Relaxed surfaces of Ni5AlP (P4/mmm)

Miller indices refer to the conventional cell with roughly a = 3.6 Å, c = 6.0 Å. A slab's termination, or an adsorbate's site, needn't be the most stable one. Unless it was free, the lattice is the bulk crystal's, which may come from another functional.

A (001) slab (6 Al, 30 Ni and 6 P atoms), relaxed in LDA:
42
Lattice="4.9853 0 0 0 4.9853 0 0 0 32.2164" pbc="T T F"
P 0 0 7.355
Ni 1.321 1.321 8.31
Ni 3.665 1.321 8.31
Ni 1.321 3.665 8.31
Ni 3.665 3.665 8.31
Ni 0 0 9.978
Al 2.493 0 10.016
Al 0 2.493 10.016
Ni 2.493 2.493 10.069
Ni 1.236 1.236 11.777
Ni 3.75 1.236 11.777
Ni 1.236 3.75 11.777
Ni 3.75 3.75 11.777
P 2.493 2.493 13.039
P 0 0 13.091
Ni 1.253 1.253 14.361
Ni 3.733 1.253 14.361
Ni 1.253 3.733 14.361
Ni 3.733 3.733 14.361
Ni 0 0 16.1
Al 2.493 0 16.108
Al 0 2.493 16.108
Ni 2.493 2.493 16.116
Ni 1.24 1.24 17.855
Ni 3.745 1.24 17.855
Ni 1.24 3.745 17.855
Ni 3.745 3.745 17.855
P 2.493 2.493 19.125
P 0 0 19.178
Ni 1.257 1.257 20.439
Ni 3.728 1.257 20.439
Ni 1.257 3.728 20.439
Ni 3.728 3.728 20.439
Ni 0 0 22.147
Al 2.493 0 22.2
Al 0 2.493 22.2
Ni 2.493 2.493 22.239
Ni 1.172 1.172 23.906
Ni 3.813 1.172 23.906
Ni 1.172 3.813 23.906
Ni 3.813 3.813 23.906
P 2.493 2.493 24.862

A (001) slab (3 Al, 15 Ni and 3 P atoms), relaxed in LDA with the first 10 atoms held:
21
Lattice="3.5252 0 0 0 3.5252 0 0 0 30.9236" pbc="T T F"
Ni 1.763 0 11.776
Ni 0 1.763 11.776
P 0 0 13.069
Ni 1.763 0 14.362
Ni 0 1.763 14.362
Ni 0 0 16.108
Al 1.763 1.763 16.108
Ni 1.763 0 17.855
Ni 0 1.763 17.855
P 0 0 19.148
P 0 0 7.062
Ni 1.763 0 8.275
Ni 0 1.763 8.275
Ni 0 0 10.036
Al 1.763 1.763 10.021
Ni 1.763 0 20.435
Ni 0 1.763 20.435
Ni 0 0 22.2
Al 1.763 1.763 22.176
Ni 1.763 0 23.824
Ni 0 1.763 23.824

A (112) slab (6 Al, 30 Ni and 6 P atoms), relaxed in LDA:
42
Lattice="4.9853 0 0 0 7.8616 0 0 0 23.9047" pbc="T T F"
P 2.493 0.789 7.071
Ni 1.23 2.598 7.065
Ni 3.756 2.598 7.065
Al 2.493 4.698 7.119
Ni 0 4.682 7.218
Ni 1.274 6.836 7.311
Ni 3.711 6.836 7.311
Ni 1.25 0.971 8.896
Ni 3.735 0.971 8.896
P 0 7.063 9.029
Al 0 3.104 9.099
Ni 2.493 3.118 9.081
Ni 1.249 5.262 9.217
Ni 3.736 5.262 9.217
Ni 1.239 7.262 10.833
Ni 3.747 7.262 10.833
Ni 0 1.536 11.002
Al 2.493 1.532 10.976
P 2.493 5.481 10.986
Ni 1.251 3.681 11.142
Ni 3.734 3.681 11.142
Ni 1.242 5.678 12.763
Ni 3.744 5.678 12.763
P 0 3.878 12.919
Al 0 7.827 12.929
Ni 2.493 7.822 12.903
Ni 1.254 2.097 13.072
Ni 3.731 2.097 13.072
Ni 1.244 4.097 14.688
Ni 3.742 4.097 14.688
Ni 0 6.241 14.824
Al 2.493 6.255 14.806
P 2.493 2.295 14.875
Ni 1.242 0.526 15.009
Ni 3.743 0.526 15.009
Ni 1.219 2.523 16.593
Ni 3.767 2.523 16.593
Ni 2.493 4.676 16.687
P 0 0.708 16.834
Al 0 4.661 16.786
Ni 1.263 6.761 16.84
Ni 3.722 6.761 16.84

A (113) slab (14 Al, 70 Ni and 14 P atoms), relaxed in LDA:
98
Lattice="9.9542 0 0 -2.4968 9.653 0 0 0 24.9862" pbc="T T F"
P 2.21 0.569 7.095
Ni 3.382 2.294 7.304
Ni 1.583 9.292 7.304
Ni 2.729 4.616 7.39
Ni 2.137 6.953 7.39
Al 5.618 1.453 7.767
Al 4.403 6.292 7.804
Ni 4.98 3.882 7.886
Ni 3.762 8.682 7.884
Ni 7.886 0.788 8.388
Ni 7.257 3.148 8.376
Ni 6.647 5.602 8.388
Ni 6.056 7.967 8.398
P 9.303 2.458 8.501
P -1.854 7.192 8.51
Ni 1.349 1.671 8.71
Ni -0.495 8.848 8.714
Ni 0.772 4.089 8.761
Ni 0.173 6.449 8.76
Ni 3.671 0.951 9.345
Al 3.047 3.372 9.409
Ni 2.443 5.783 9.392
Al 1.815 8.187 9.41
Ni 6.017 0.27 9.933
Ni 5.385 2.678 9.933
Ni 4.776 5.098 9.96
Ni 4.162 7.517 9.959
P 6.828 4.338 10.122
P 5.597 9.175 10.124
Ni 9.485 1.182 10.316
Ni 8.858 3.581 10.327
Ni 8.242 5.988 10.332
Ni 7.626 8.395 10.321
Al 1.816 0.47 10.887
Ni 1.199 2.88 10.929
Al 0.576 5.298 10.912
Ni -0.044 7.716 10.929
Ni 3.52 2.186 11.494
Ni 2.895 4.62 11.511
Ni 2.278 7.022 11.514
Ni 1.646 9.446 11.498
P 5.577 1.437 11.703
P 4.33 6.275 11.718
Ni 7.616 0.676 11.919
Ni 6.987 3.098 11.912
Ni 6.373 5.507 11.915
Ni 5.748 7.93 11.922
Al 9.293 2.403 12.492
Ni 8.673 4.818 12.493
Al 8.053 7.233 12.494
Ni 7.424 9.644 12.493
Ni 1.644 1.706 13.064
Ni 1.019 4.129 13.071
Ni 0.404 6.538 13.075
Ni -0.225 8.959 13.067
P 3.061 3.361 13.268
P 1.814 8.198 13.283
Ni 5.745 0.19 13.488
Ni 5.113 2.614 13.472
Ni 4.497 5.016 13.476
Ni 3.871 7.45 13.492
Ni 7.435 1.919 14.057
Al 6.815 4.338 14.074
Ni 6.192 6.756 14.058
Al 5.575 9.166 14.1
Ni -0.235 1.241 14.665
Ni -0.851 3.647 14.654
Ni -1.466 6.055 14.659
Ni -2.093 8.454 14.67
P 1.795 0.461 14.862
P 0.563 5.297 14.864
Ni 3.229 2.119 15.027
Ni 2.615 4.538 15.027
Ni 2.007 6.958 15.053
Ni 1.374 9.366 15.053
Al 5.577 1.449 15.577
Ni 4.949 3.853 15.594
Al 4.344 6.264 15.577
Ni 3.72 8.685 15.641
Ni 7.219 3.187 16.226
Ni 6.62 5.547 16.226
Ni 7.886 0.788 16.272
Ni 6.042 7.965 16.276
P 9.246 2.444 16.476
P 8.042 7.178 16.486
Ni 1.335 1.669 16.588
Ni 0.744 4.034 16.598
Ni 0.135 6.488 16.61
Ni -0.495 8.848 16.598
Ni 3.629 0.954 17.103
Ni 2.411 5.753 17.101
Al 2.988 3.344 17.182
Al 1.774 8.183 17.22
Ni 5.254 2.683 17.597
Ni 4.663 5.02 17.596
Ni 5.808 0.344 17.682
Ni 4.009 7.342 17.682
P 5.181 9.067 17.891

A (101) slab (8 Al, 40 Ni and 8 P atoms), relaxed in LDA:
56
Lattice="3.5252 0 0 0 14.054 0 0 0 26.178" pbc="T T F"
Ni 0 0.035 7.194
Ni 0 11.766 7.747
Ni 0 4.717 7.805
Ni 1.763 1.485 7.96
Ni 1.763 8.54 8.02
P 0 2.643 8.395
P 0 9.677 8.394
Al 1.763 6.147 8.585
Al 1.763 13.168 8.579
Ni 1.763 3.734 9.125
Ni 1.763 10.776 9.116
Ni 0 0.647 9.447
Ni 0 7.611 9.359
Ni 0 5.256 10.107
Ni 0 12.283 10.092
Ni 0 2.864 10.645
Ni 0 9.876 10.623
Ni 1.763 6.773 10.948
Ni 1.763 13.8 10.96
P 0 7.899 11.539
Al 1.763 11.38 11.548
P 0 0.887 11.578
Al 1.763 4.359 11.566
Ni 1.763 1.997 12.223
Ni 1.763 9.009 12.196
Ni 0 12.913 12.445
Ni 0 5.894 12.462
Ni 0 3.497 13.101
Ni 0 10.51 13.077
Ni 0 1.094 13.733
Ni 0 8.113 13.716
Ni 1.763 4.998 13.982
Ni 1.763 12.01 13.955
Al 1.763 2.627 14.63
P 0 6.109 14.639
Al 1.763 9.648 14.612
P 0 13.12 14.6
Ni 1.763 0.207 15.218
Ni 1.763 7.234 15.23
Ni 0 11.143 15.533
Ni 0 4.131 15.555
Ni 0 1.725 16.086
Ni 0 8.751 16.071
Ni 0 13.36 16.731
Ni 0 6.397 16.819
Ni 1.763 3.232 17.062
Ni 1.763 10.273 17.053
Al 1.763 0.839 17.599
Al 1.763 7.86 17.593
P 0 4.331 17.784
P 0 11.364 17.783
Ni 1.763 5.467 18.157
Ni 1.763 12.522 18.218
Ni 0 2.241 18.431
Ni 0 9.29 18.372
Ni 0 13.973 18.983
